Relaxed structures: Be4CoAl

Superlattices of Be4CoAl and Be4IrAl were built with (001) interfaces. Each has n planes of Co and then n of Ir, and n was varied. Each stands free: its atoms and lattice relaxed, so the two kinds of layer share one in-plane lattice. The two pure crystals are given unstrained, in the same structure.

Be4CoAl (F-43m), relaxed in PBEsol (VASP):
{"group": "F-43m", "cell": {"a": 5.929}, "sites": [["Al", "4c", 0.25, 0.25, 0.25], ["Be", "16e", 0.126, 0.126, 0.626], ["Co", "4a", 0, 0, 0]]}

Be8CoIrAl2 (P-4m2), 1 + 1 superlattice, relaxed in PBEsol (VASP):
{"group": "P-4m2", "cell": {"a": 4.251, "c": 6.013}, "sites": [["Al", "2g", 0, 0.5, 0.7428], ["Be", "4j", 0, 0.253, 0.3756], ["Be", "4k", 0.2508, 0.5, 0.1272], ["Co", "1c", 0.5, 0.5, 0.5], ["Ir", "1a", 0, 0, 0]]}

Be8CoIrAl2 (P-4m2), 1 + 1 superlattice, relaxed in r2SCAN (VASP):
{"group": "P-4m2", "cell": {"a": 4.258, "c": 6.023}, "sites": [["Al", "2g", 0, 0.5, 0.7431], ["Be", "4j", 0, 0.253, 0.3758], ["Be", "4k", 0.251, 0.5, 0.1273], ["Co", "1c", 0.5, 0.5, 0.5], ["Ir", "1a", 0, 0, 0]]}

Be8CoIrAl2 (P-4m2), 2 + 2 superlattice, relaxed in HSE06 (VASP):
{"group": "P-4m2", "cell": {"a": 4.246, "c": 12.001}, "sites": [["Al", "1a", 0, 0, 0], ["Al", "1d", 0, 0, 0.5], ["Al", "2f", 0.5, 0.5, 0.256], ["Be", "4j", 0, 0.2472, 0.3151], ["Be", "4j", 0, 0.2508, 0.8092], ["Be", "4k", 0.2507, 0.5, 0.936], ["Be", "4k", 0.2509, 0.5, 0.4397], ["Co", "2g", 0, 0.5, 0.6235], ["Ir", "2g", 0, 0.5, 0.1264]]}

Be8CoIrAl2 (P-4m2), 2 + 2 superlattice, relaxed in PBEsol (VASP):
{"group": "P-4m2", "cell": {"a": 4.254, "c": 12.024}, "sites": [["Al", "1a", 0, 0, 0], ["Al", "1d", 0, 0, 0.5], ["Al", "2f", 0.5, 0.5, 0.2556], ["Be", "4j", 0, 0.2471, 0.315], ["Be", "4j", 0, 0.2507, 0.8092], ["Be", "4k", 0.2509, 0.5, 0.9362], ["Be", "4k", 0.2511, 0.5, 0.4396], ["Co", "2g", 0, 0.5, 0.6236], ["Ir", "2g", 0, 0.5, 0.1262]]}

Be8CoIrAl2 (P-4m2), 2 + 2 superlattice, relaxed in r2SCAN (VASP):
{"group": "P-4m2", "cell": {"a": 4.259, "c": 12.037}, "sites": [["Al", "1a", 0, 0, 0], ["Al", "1d", 0, 0, 0.5], ["Al", "2f", 0.5, 0.5, 0.2555], ["Be", "4j", 0, 0.2471, 0.3152], ["Be", "4j", 0, 0.2509, 0.8091], ["Be", "4k", 0.2507, 0.5, 0.9361], ["Be", "4k", 0.251, 0.5, 0.4396], ["Co", "2g", 0, 0.5, 0.6236], ["Ir", "2g", 0, 0.5, 0.1263]]}

Be4IrAl (F-43m), relaxed in HSE06 (VASP):
{"group": "F-43m", "cell": {"a": 6.078}, "sites": [["Al", "4c", 0.25, 0.25, 0.25], ["Be", "16e", 0.125, 0.125, 0.625], ["Ir", "4a", 0, 0, 0]]}

Be4IrAl (F-43m), relaxed in PBEsol (VASP):
{"group": "F-43m", "cell": {"a": 6.082}, "sites": [["Al", "4c", 0.25, 0.25, 0.25], ["Be", "16e", 0.1252, 0.1252, 0.6252], ["Ir", "4a", 0, 0, 0]]}
